Relaxed structures from a DFT study of Ru on C's site in C (Fd-3m)

They can include metastable forms and reference structures, such as a clean host or a free molecule. Learned potentials proposed many of the starting structures, and made any amorphous part.

A periodic cell (C215Ru), relaxed in HSE06:
216
Lattice="0 0 10.6793 0 -10.6793 0 10.6793 0 0" pbc="T T T"
C 4.159 -6.829 0.288
C 2.069 -4.738 0.287
C 0.44 -10.237 0.442
C 4.006 -10.238 0.44
C 7.571 -10.241 0.442
C 2.225 -8.465 0.444
C 5.818 -8.487 0.44
C 9.34 -8.458 0.442
C 0.433 -6.672 0.444
C 7.568 -6.676 0.44
C 5.795 -4.895 0.444
C 9.339 -4.891 0.44
C 0.41 -3.08 0.44
C 4.002 -3.103 0.444
C 7.567 -3.11 0.442
C 2.222 -1.33 0.44
C 5.788 -1.331 0.442
C 9.336 -1.327 0.442
C 6.69 -9.36 1.33
C 10.217 -9.36 1.335
C 3.114 -9.35 1.333
C 1.29 -7.607 1.35
C 4.937 -7.607 1.316
C 8.454 -7.566 1.333
Ru 3.114 -5.783 1.333
C 6.68 -5.784 1.333
C 10.227 -5.784 1.333
C 1.29 -3.96 1.315
C 4.937 -3.96 1.35
C 8.454 -4.001 1.333
C 3.114 -2.218 1.333
C 6.69 -2.207 1.335
C 10.217 -2.207 1.33
C 1.331 -0.444 1.333
C 4.896 -0.444 1.333
C 8.454 -0.444 1.333
C 2.222 -10.238 2.225
C 5.788 -10.237 2.223
C 9.336 -10.241 2.223
C 0.41 -8.487 2.226
C 4.002 -8.465 2.221
C 7.567 -8.458 2.223
C 5.795 -6.672 2.221
C 9.339 -6.676 2.225
C 0.433 -4.895 2.221
C 7.568 -4.892 2.225
C 2.225 -3.103 2.221
C 5.818 -3.08 2.226
C 9.34 -3.11 2.223
C 0.44 -1.331 2.223
C 4.006 -1.33 2.225
C 7.571 -1.327 2.223
C 2.069 -6.829 2.378
C 4.159 -4.739 2.378
C 1.326 -9.358 3.12
C 4.895 -9.347 3.113
C 8.452 -9.347 3.115
C 6.677 -7.564 3.113
C 10.219 -7.571 3.12
C 8.454 -5.784 3.115
C 6.688 -3.996 3.12
C 10.23 -4.003 3.113
C 1.333 -2.221 3.113
C 4.902 -2.209 3.12
C 8.456 -2.221 3.115
C 3.114 -0.444 3.115
C 6.677 -0.442 3.115
C 10.23 -0.446 3.115
C 3.097 -7.607 3.156
C 1.29 -5.801 3.156
C 4.938 -5.766 3.156
C 3.131 -3.96 3.156
C 0.44 -10.24 4.007
C 4.004 -10.237 4.007
C 7.563 -10.233 4.004
C 2.221 -8.487 4.036
C 5.783 -8.453 4.002
C 9.337 -8.458 4.007
C 0.41 -6.677 4.036
C 4.002 -6.672 4.014
C 7.567 -6.674 4.007
C 2.225 -4.895 4.014
C 5.818 -4.891 4.036
C 9.34 -4.893 4.007
C 0.445 -3.114 4.002
C 4.007 -3.08 4.036
C 7.57 -3.109 4.007
C 2.224 -1.331 4.007
C 5.788 -1.327 4.007
C 9.344 -1.334 4.004
C 3.112 -9.36 4.909
C 6.674 -9.344 4.892
C 10.231 -9.346 4.895
C 1.326 -7.571 4.907
C 4.895 -7.564 4.896
C 8.452 -7.566 4.896
C 3.114 -5.784 4.899
C 6.69 -5.781 4.909
C 10.217 -5.786 4.909
C 1.333 -4.003 4.896
C 4.902 -3.996 4.907
C 8.456 -4.001 4.896
C 3.116 -2.207 4.909
C 6.676 -2.221 4.895
C 10.233 -2.224 4.892
C 1.332 -0.446 4.896
C 4.896 -0.442 4.896
C 8.454 -0.444 4.894
C 2.223 -10.241 5.79
C 5.785 -10.233 5.782
C 9.342 -10.235 5.784
C 0.44 -8.458 5.789
C 4.004 -8.458 5.786
C 7.563 -8.455 5.782
C 2.222 -6.676 5.787
C 5.788 -6.674 5.786
C 9.336 -6.674 5.79
C 0.44 -4.893 5.786
C 4.006 -4.891 5.787
C 7.571 -4.893 5.79
C 2.224 -3.11 5.786
C 5.788 -3.109 5.789
C 9.344 -3.112 5.782
C 0.443 -1.334 5.782
C 4.004 -1.327 5.79
C 7.565 -1.333 5.784
C 1.332 -9.347 6.674
C 4.896 -9.347 6.67
C 8.454 -9.345 6.672
C 3.114 -7.566 6.672
C 6.677 -7.566 6.67
C 10.23 -7.566 6.674
C 1.331 -5.784 6.672
C 4.896 -5.784 6.672
C 8.454 -5.784 6.672
C 3.114 -4.001 6.672
C 6.677 -4.001 6.674
C 10.23 -4.001 6.67
C 1.332 -2.221 6.67
C 4.896 -2.221 6.674
C 8.454 -2.223 6.672
C 3.114 -0.444 6.672
C 6.675 -0.444 6.672
C 10.232 -0.444 6.672
C 0.443 -10.233 7.563
C 4.004 -10.241 7.555
C 7.565 -10.235 7.561
C 2.224 -8.458 7.559
C 5.788 -8.458 7.556
C 9.344 -8.455 7.563
C 0.44 -6.674 7.559
C 4.006 -6.676 7.558
C 7.571 -6.674 7.555
C 2.222 -4.891 7.558
C 5.788 -4.893 7.559
C 9.336 -4.893 7.555
C 0.439 -3.109 7.556
C 4.004 -3.11 7.559
C 7.563 -3.112 7.563
C 2.223 -1.326 7.555
C 5.785 -1.334 7.563
C 9.342 -1.333 7.561
C 3.116 -9.36 8.436
C 6.676 -9.346 8.45
C 1.333 -7.564 8.449
C 4.902 -7.571 8.438
C 8.456 -7.566 8.449
C 3.114 -5.784 8.446
C 6.69 -5.786 8.436
C 10.217 -5.781 8.436
C 1.326 -3.996 8.438
C 4.895 -4.003 8.449
C 8.452 -4.001 8.449
C 3.112 -2.207 8.436
C 10.231 -2.221 8.449
C 1.332 -0.442 8.449
C 4.896 -0.446 8.449
C 10.233 -9.343 8.452
C 6.674 -2.224 8.452
C 8.454 -0.444 8.451
C 2.224 -10.237 9.338
C 5.788 -10.24 9.338
C 9.344 -10.233 9.341
C 0.445 -8.453 9.343
C 4.007 -8.487 9.308
C 7.57 -8.458 9.338
C 2.225 -6.672 9.331
C 5.818 -6.677 9.308
C 9.34 -6.674 9.338
C 0.41 -4.891 9.308
C 4.002 -4.895 9.331
C 7.567 -4.893 9.338
C 2.221 -3.08 9.308
C 5.783 -3.114 9.343
C 9.337 -3.109 9.338
C 0.439 -1.327 9.338
C 4.004 -1.331 9.338
C 7.563 -1.334 9.341
C 4.902 -9.358 10.224
C 1.333 -9.347 10.231
C 8.456 -9.347 10.23
C 3.131 -7.607 10.189
C 6.688 -7.571 10.224
C 10.23 -7.564 10.231
C 1.29 -5.766 10.188
C 4.937 -5.801 10.189
C 8.454 -5.784 10.23
C 3.097 -3.96 10.188
C 6.677 -4.003 10.231
C 10.219 -3.996 10.224
C 1.326 -2.209 10.224
C 4.894 -2.221 10.231
C 8.452 -2.221 10.23
C 3.114 -0.444 10.23
C 6.677 -0.446 10.23
C 10.23 -0.442 10.23
